Relaxed structures from a DFT study of a Si dangling bond (backed by two Ge and one Si) near the interface of HfO2/SiO2 on Si0.75Ge0.25(001) strained to Si

They can include metastable forms and reference structures, such as a clean host or a free molecule. Learned potentials proposed many of the starting structures, and made any amorphous part.

A periodic cell (Ge44H7Hf66O260Si200, charge +1), relaxed in HSE06:
577
Lattice="10.8885 10.8885 0 -10.8885 10.8885 0 1.0626 -0.3853 38.1647" pbc="T T T"
O -8.053 13.648 0.097
O 2.844 13.65 0.136
O -2.562 8.117 0.153
Si -1.401 9.247 0.204
Si 4.057 14.742 0.246
Si -6.864 14.754 0.219
O -2.573 19.034 0.161
Si -1.404 20.167 0.206
Si 1.59 1.741 0.334
Si 2.002 7.061 0.293
Si -6.809 9.389 0.285
Si 4.06 9.405 0.283
Si 1.631 12.597 0.347
Si 2.012 17.95 0.289
Si -3.679 6.972 0.409
Si -3.742 17.946 0.395
Si -1.745 3.567 0.498
Si -3.501 12.566 0.541
Si 7.505 12.689 0.499
Si -1.887 14.363 0.8
Si 0.254 8.13 1.514
Ge -8.063 10.938 1.543
Si 0.265 19.041 1.497
Si 3.061 5.503 1.643
Ge -5.296 8.176 1.636
Ge 2.842 10.938 1.59
Si 8.523 10.944 1.644
Si -5.265 13.639 1.621
Si 5.689 13.661 1.63
Si 3.08 16.399 1.641
Ge -2.581 5.38 1.745
Ge 5.57 8.231 1.668
Si -2.378 10.885 1.663
Ge -2.575 16.373 1.711
Ge 0.066 2.756 1.772
Ge 0.107 13.651 1.783
Ge 1.554 4.21 3.004
Si -1.07 6.776 2.962
Si -9.362 9.526 2.978
Si 1.529 9.502 2.984
Ge -3.877 9.584 3.002
Ge 7.032 9.634 2.991
Si -6.615 12.24 2.959
Si 4.317 12.262 2.956
Ge 1.581 15.123 3.016
Si -1.037 17.703 2.969
Si -3.968 4.091 3.15
Si -6.546 6.803 3.117
Si 4.342 6.796 3.104
Si -3.933 14.917 3.097
Si -1.115 1.293 3.183
Si -1.127 12.159 3.175
Si -2.536 2.713 4.434
Si 0.202 5.503 4.446
Ge -2.473 8.137 4.36
Si -7.972 8.199 4.372
Si 2.925 8.187 4.383
Si -5.278 10.922 4.387
Si 5.622 10.936 4.4
Ge -7.959 13.62 4.364
Si -2.523 13.579 4.441
Ge 2.945 13.618 4.366
Si 0.202 16.394 4.448
Ge -2.472 19.054 4.352
Si -5.234 5.472 4.523
Si -10.62 10.846 4.476
Si 0.278 10.832 4.475
Si -5.195 16.36 4.481
Si -1.151 4.092 5.786
Si 4.293 4.096 5.757
Si -3.842 6.821 5.835
Si 1.573 6.848 5.756
Si -6.603 9.543 5.777
Si -1.141 9.514 5.772
Si 4.293 9.544 5.774
Si -3.912 12.245 5.759
Si -9.296 12.254 5.814
Si 1.596 12.253 5.806
Si 6.986 12.262 5.765
Si -1.149 14.98 5.785
Si 4.265 14.996 5.791
Si -3.826 17.712 5.817
Si 1.572 17.746 5.757
Si -1.131 20.411 5.778
Ge 2.933 5.477 7.143
Ge -2.524 10.883 7.137
Ge 8.365 10.89 7.139
Ge -5.267 13.606 7.147
Si 0.215 2.732 7.164
Si -2.475 5.465 7.181
Ge 0.193 8.149 7.174
Si -5.226 8.191 7.17
Si 5.667 8.187 7.161
Si -7.92 10.928 7.173
Si 2.971 10.926 7.171
Si 0.216 13.616 7.163
Ge 5.618 13.609 7.154
Si -2.473 16.354 7.178
Ge 2.907 16.368 7.163
Ge 0.189 19.037 7.177
Si -1.144 1.368 8.526
Si 1.561 4.102 8.536
Si -6.566 6.816 8.542
Si 4.33 6.813 8.537
Ge 1.574 9.568 8.549
Si -1.147 12.254 8.522
Ge -3.885 15.006 8.547
Si 1.546 14.991 8.549
Ge -3.887 4.12 8.552
Si -1.158 6.797 8.597
Si -3.876 9.532 8.561
Si 7.017 9.53 8.556
Ge -9.315 9.568 8.551
Si -6.59 12.257 8.586
Si 4.297 12.257 8.586
Si -1.157 17.684 8.6
Si 2.953 2.792 9.899
Si 0.222 5.445 9.94
Si -5.258 5.47 9.949
Si 5.634 5.468 9.947
Si -2.523 8.181 9.941
Si 8.365 8.18 9.941
Si -5.191 10.915 9.933
Si 0.149 10.891 9.912
Si 5.696 10.91 9.93
Si 11.038 10.891 9.915
Si 2.95 13.679 9.9
Ge -7.918 8.171 9.957
Ge 2.974 8.169 9.952
Ge -2.523 13.582 9.952
Ge 8.365 13.582 9.953
Si 0.212 16.331 9.952
Si 1.557 1.395 11.127
Si 1.555 12.282 11.128
Si -1.175 4.112 11.275
Si -3.902 6.831 11.279
Si 1.569 6.803 11.323
Si 6.987 6.829 11.28
Si -1.191 9.542 11.349
Si 9.697 9.542 11.349
Si -6.507 9.556 11.284
Si 4.382 9.554 11.283
Si -1.181 14.999 11.284
Si 1.566 17.691 11.326
Si 4.311 4.111 11.355
Si -3.884 12.227 11.397
Si 7.005 12.224 11.395
Si 4.309 14.999 11.355
Ge 0.175 2.655 12.542
Ge -7.926 10.991 12.501
Ge 2.961 10.989 12.499
Ge 0.174 13.542 12.544
Ge -2.552 5.474 12.68
Si 2.981 5.533 12.703
Ge -5.197 8.188 12.749
Si 0.21 8.176 12.674
Ge 5.691 8.187 12.749
Ge -2.556 16.362 12.686
Si 2.98 16.421 12.704
Si 0.208 19.064 12.677
Si -2.549 10.859 12.799
Si 8.339 10.858 12.799
Si -5.226 13.618 12.76
Si 5.662 13.616 12.757
Ge 1.567 4.074 13.879
Si -9.242 9.589 13.864
Si 1.647 9.588 13.863
Ge 1.566 14.961 13.88
Si -1.147 6.847 14.066
Si -6.601 12.218 14.068
Si -1.118 12.201 14.06
Si 4.287 12.217 14.066
Si 9.771 12.202 14.057
Si 6.985 14.99 14.145
Si -1.148 17.735 14.069
Si -6.65 6.914 14.183
Si 4.238 6.913 14.183
Si -3.905 14.991 14.151
Ge -3.85 9.518 14.348
Ge 7.038 9.517 14.348
Si 2.638 2.497 15.228
Si 0.021 5.207 15.22
Si 2.637 13.384 15.227
Si 0.021 16.095 15.221
Si 0.549 0.17 15.288
Si -2.183 2.963 15.309
Si -7.631 8.771 15.343
Si 3.257 8.771 15.343
Si 0.549 11.057 15.289
Si -2.183 13.852 15.311
Si -5.043 5.754 15.444
Si 5.843 5.755 15.447
Si -5.832 10.419 15.386
Si 5.056 10.419 15.385
Si -2.632 7.824 15.627
Si 8.255 7.824 15.629
O 1.563 1.373 15.721
O 1.564 12.259 15.721
O -1.08 4.097 15.772
O -1.08 14.985 15.774
O -3.818 6.74 15.878
O 7.068 6.741 15.88
H 0.78 5.814 16.331
H 0.782 16.702 16.332
O 3.055 3.292 16.575
O -2.726 13.085 16.645
O 8.162 13.086 16.644
O 3.056 14.178 16.575
O 0.307 10.238 16.69
O 0.306 21.127 16.689
O 2.479 8.65 16.812
H -5.589 10.847 16.793
H 5.298 10.848 16.792
O 2.478 19.539 16.811
O 5.126 5.394 16.863
O 5.129 16.28 16.86
O -1.985 8.065 17.118
O -1.986 18.954 17.12
Si 1.28 9.361 17.668
Si 1.279 20.25 17.667
O -4.421 14.422 18.05
Si 2.585 3.378 18.118
Si -3.031 13.599 18.149
Si 7.858 13.598 18.149
Si 2.585 14.266 18.117
O 6.467 14.42 18.053
O 1.066 3.981 18.229
O -0.845 5.911 18.163
O 1.066 14.868 18.228
O -0.845 16.799 18.162
Si 5.313 4.64 18.271
Si 5.313 15.528 18.27
Si -1.094 7.497 18.36
O 0.336 8.25 18.364
Si -1.094 18.385 18.36
O 0.335 19.139 18.364
O -1.668 3.472 18.625
O -1.668 14.361 18.626
O -8.226 12.793 18.744
O 2.664 12.793 18.745
O 3.823 4.213 18.778
Si -0.39 4.485 18.803
O -8.927 10.266 18.82
O 1.962 10.266 18.821
O 3.823 15.103 18.776
Si -0.39 15.374 18.803
O -3.421 12.379 19.107
O 7.469 12.377 19.107
O -4.947 5.561 19.443
O 5.942 5.56 19.445
Si -8.837 11.64 19.675
Si 2.053 11.64 19.676
O -1.868 7.745 19.788
O -1.868 18.631 19.789
O 0.545 1.251 20.041
O 0.547 12.14 20.042
O -4.234 10.071 20.125
O 6.653 10.072 20.128
O -0.183 4.71 20.376
Si -3.367 11.43 20.401
Si 7.52 11.431 20.402
O -0.182 15.599 20.375
O -1.776 11.136 20.609
O 9.111 11.136 20.611
Si -4.521 5.181 20.961
O -7.977 11.461 21.022
O 2.913 11.461 21.023
Si -4.52 16.07 20.962
Si -0.512 1.021 21.214
O -3.081 4.527 21.245
Si -0.511 11.909 21.213
O -3.081 15.417 21.247
Si -1.702 7.981 21.386
Hf -4.904 8.792 21.448
Si -1.701 18.869 21.386
Hf 5.985 8.792 21.451
O -5.628 15.048 21.593
O 5.26 15.048 21.592
O -4.529 6.653 21.66
O 6.359 6.653 21.662
O 3.233 5.76 21.832
O -0.545 8.941 21.781
O -3.836 12.097 21.785
O 7.051 12.098 21.787
O 3.232 16.648 21.831
O -0.544 19.83 21.779
Hf -1.192 4.455 21.986
O -6.745 8.226 22.047
O 4.143 8.227 22.045
Hf -1.191 15.343 21.986
O -0.869 2.405 22.055
O -0.868 13.293 22.055
O -1.586 6.566 22.228
O 7.838 8.549 22.195
O -3.052 8.55 22.194
O -1.583 17.456 22.231
O 2.835 3.148 22.329
O 1.547 7.707 22.311
O 2.837 14.035 22.329
O 1.546 18.595 22.31
Si 3.871 4.369 22.354
Si 3.871 15.257 22.354
O 0.147 0.275 22.494
Si 3.005 7.189 22.533
O 0.147 11.164 22.494
Si 3.004 18.076 22.533
O -5.482 10.252 22.73
O 5.407 10.252 22.734
Hf -7.77 11.924 22.932
Hf 3.12 11.924 22.933
O 0.372 4.802 23.309
Hf 0.689 9.234 23.292
O 0.373 15.689 23.309
Hf 0.689 20.123 23.29
O -8.304 9.958 23.442
O 2.586 9.959 23.444
Hf -3.328 6.628 23.483
Hf -3.327 17.517 23.483
Hf -4.324 11.734 23.675
Hf 6.565 11.735 23.678
O -6.014 12.82 23.726
O 4.875 12.819 23.732
O 1.57 1.82 23.881
O 1.571 12.709 23.882
O 3.826 4.597 24.009
O -4.434 5.003 23.989
O 3.826 15.486 24.009
O -4.434 15.893 23.989
Hf -0.466 1.542 24.108
O -2.05 4.86 24.105
Hf -0.465 12.431 24.108
O -2.049 15.749 24.104
O 3.336 7.208 24.206
O -5.022 7.601 24.209
O 5.867 7.602 24.209
O -2.496 12.868 24.159
O 8.391 12.87 24.16
O 3.334 18.096 24.205
Hf 1.828 3.83 24.335
Hf -6.456 9.189 24.28
Hf 4.433 9.19 24.284
Hf 1.83 14.718 24.336
O 0.558 7.827 24.822
O 0.558 18.714 24.819
Hf -0.48 6.03 24.887
O -2.178 7.433 24.94
O -0.258 10.611 24.893
O 10.627 10.611 24.893
Hf -0.478 16.919 24.884
O -2.178 18.322 24.942
O -4.682 10.152 25.047
O 6.205 10.153 25.052
Hf 5.026 5.915 25.151
O -7.191 11.219 25.226
O 3.696 11.218 25.232
Hf -3.404 14.491 25.174
Hf 7.484 14.493 25.177
Hf 5.026 16.802 25.153
O 0.099 3.062 25.418
O 0.101 13.95 25.42
O 1.359 5.482 25.615
O 1.359 16.37 25.614
O -4.331 12.563 25.68
O 6.559 12.563 25.685
Hf -6.368 13.076 25.859
Hf 4.521 13.073 25.865
O 2.697 3.005 26.052
O 2.698 13.893 26.053
O -5.319 14.894 26.097
O 5.568 14.892 26.097
Hf 2.142 7.313 26.168
O -7.195 8.772 26.181
O 3.695 8.771 26.184
Hf 2.141 18.202 26.168
O -4.207 6.263 26.494
O 6.681 6.269 26.495
O 3.739 6.022 26.67
O -2.29 9.76 26.676
O 8.595 9.761 26.677
O 3.737 16.911 26.671
O -1.119 5.99 26.764
O -1.115 16.881 26.764
Hf -2.601 7.573 26.939
Hf 8.284 7.578 26.939
Hf -0.372 10.422 26.944
Hf 10.514 10.423 26.946
Hf -4.072 10.637 26.904
Hf 6.814 10.642 26.911
O 1.442 0.769 27.019
O 1.27 9.117 27.032
O 1.446 11.658 27.026
O 1.267 20.005 27.03
O -2.92 3.747 27.075
Hf -7.882 10.468 27.065
Hf 3.01 10.466 27.07
O -2.919 14.638 27.07
O -0.971 12.338 27.2
O 9.914 12.339 27.205
Hf 0.921 2.707 27.316
Hf 0.923 13.594 27.317
O -6.216 11.791 27.505
O 4.678 11.786 27.51
O -4.396 8.82 27.719
O 6.492 8.825 27.73
Hf -4.393 4.913 28.061
Hf -4.394 15.804 28.057
O 1.924 6.894 28.225
O -0.925 7.925 28.177
O 1.918 17.777 28.224
O -0.926 18.817 28.173
O -3.647 12.021 28.334
O 7.244 12.022 28.344
O -0.518 3.907 28.362
O -0.521 14.796 28.374
O 2.225 3.781 28.48
Hf -2.034 13.375 28.532
Hf 8.857 13.38 28.539
O 2.225 14.663 28.483
O -5.998 14.57 28.638
O 4.892 14.568 28.638
Hf 3.363 16.348 28.65
Hf 3.365 5.464 28.651
O -2.877 6.167 28.709
O -2.871 17.049 28.711
Hf -0.945 5.853 28.902
Hf -0.939 16.746 28.888
O -5.689 6.394 29.009
O 5.201 6.4 29.009
O -8.128 9.703 29.027
O 2.765 9.705 29.034
O -0.28 10.319 29.026
O 10.609 10.319 29.028
Hf 0.821 8.504 29.132
Hf 0.82 19.392 29.131
Hf -5.315 12.758 29.351
Hf 5.578 12.762 29.364
O 0.906 1.863 29.523
Hf -5.132 8.332 29.547
O 0.9 12.754 29.528
Hf 5.749 8.338 29.556
O -3.608 14.345 29.564
O 7.282 14.344 29.574
O -5.506 10.478 29.802
O 5.381 10.485 29.818
O -7.177 12.388 30.058
O 3.712 12.394 30.064
O 0.16 6.934 30.274
O 0.154 17.82 30.271
Hf 2.343 2.966 30.359
O -1.652 12.733 30.419
O 9.251 12.748 30.43
Hf 2.337 13.854 30.369
O 2.876 5.105 30.536
O -3.521 8.226 30.534
O 7.358 8.207 30.542
O 2.863 15.989 30.534
Hf -7.3 10.357 30.677
Hf 3.583 10.364 30.688
Hf -0.015 11.366 30.734
Hf 10.88 11.365 30.738
O -1.355 4.635 30.92
O 0.901 9.352 31.04
O -1.358 15.482 30.995
O 0.904 20.237 31.039
O -6.483 8.48 31.06
O 4.403 8.489 31.077
O -5.043 13.35 31.403
O 5.851 13.36 31.414
Hf -2.983 14.122 31.539
Hf 7.92 14.116 31.558
O 1.933 0.837 31.762
O 1.059 3.679 31.829
O 1.933 11.729 31.762
O 1.067 14.555 31.863
Si -0.311 4.485 32.131
Si -3.183 8.419 32.098
Si 7.706 8.402 32.104
O 3.51 3.386 32.215
O -3.821 4.912 32.248
O 3.519 14.279 32.213
Si -0.301 15.355 32.197
O -3.843 15.796 32.237
Hf 0.264 7.858 32.293
Hf 0.266 18.74 32.291
O 2.391 7.208 32.426
O -1.725 7.858 32.359
O -1.009 10.979 32.441
O 9.875 10.972 32.437
O 2.397 18.097 32.419
O -1.722 18.732 32.358
O 7.459 9.946 32.487
O -3.43 9.964 32.483
Hf 2.511 5.182 32.613
Hf 2.522 16.072 32.614
Si -6.068 13.473 32.667
Si 4.823 13.478 32.677
O 0.345 5.805 32.773
O -3.05 12.616 32.818
O 7.817 12.589 32.808
O 0.358 16.697 32.789
O -4.384 7.591 32.914
O 6.511 7.581 32.932
O -7.685 9.832 32.863
O 3.189 9.842 32.888
O -6.654 12.002 33.049
O 4.727 5.953 33.12
Hf -6.835 7.951 33.118
Hf 4.044 7.954 33.129
Si -2.475 11.142 33.086
Si 8.41 11.126 33.088
Si -8.159 11.352 33.149
O 4.229 12.011 33.061
O 4.73 16.838 33.1
O -1.115 3.575 33.243
Si -4.511 5.94 33.246
Si 2.72 11.368 33.157
Si 6.375 5.931 33.251
O -1.052 14.478 33.364
O -5.465 14.18 34.009
O 5.416 14.188 34.023
O 0.299 8.698 34.097
O 0.298 19.583 34.093
O 1.908 0.773 34.466
O 1.878 11.723 34.456
O 2.433 5.189 34.578
O 2.44 16.066 34.581
O -3.706 5.841 34.663
O -2.623 10.949 34.71
O 8.268 10.939 34.713
O -3.677 16.694 34.652
Si -0.907 3.42 34.897
O 3.408 7.603 34.989
Si -0.891 14.314 35.004
O 3.421 18.481 34.979
O 0.618 2.874 35.248
O -1.266 4.893 35.443
O -1.629 7.449 35.415
O 8.801 13.371 35.44
O 0.613 13.776 35.449
O -1.618 18.32 35.414
O 3.482 2.513 35.502
Si -0.132 8.116 35.524
O -2.073 13.358 35.522
O 3.49 13.397 35.54
Si -5.785 13.662 35.531
Si 5.114 13.659 35.546
Si -0.125 19.001 35.522
Si 1.948 1.94 35.595
Si -2.407 6.046 35.622
Si 2.436 6.436 35.597
Si 1.962 12.824 35.645
O -1.276 15.76 35.606
Si -2.415 16.935 35.648
Si 2.447 17.319 35.594
Si -3.086 12.104 35.729
Si 7.811 12.111 35.72
O -4.69 12.446 35.682
O 6.2 12.437 35.672
O 0.932 6.962 35.897
O 0.944 17.85 35.89
O -0.076 9.187 36.781
O 5.447 14.642 36.809
O -5.456 14.657 36.788
O -0.076 20.073 36.777
O 1.859 1.238 37.053
O 2.847 5.863 37.069
O -3.027 5.977 37.122
O 1.911 12.054 37.074
O 2.85 16.747 37.069
O -3.101 16.937 37.125
H -5.093 9.58 37.246
H 5.774 9.594 37.244
O -2.795 11.594 37.233
O 8.114 11.648 37.23
H -0.186 3.627 37.35
O -6.857 7.907 37.976
O 4.021 7.911 37.989
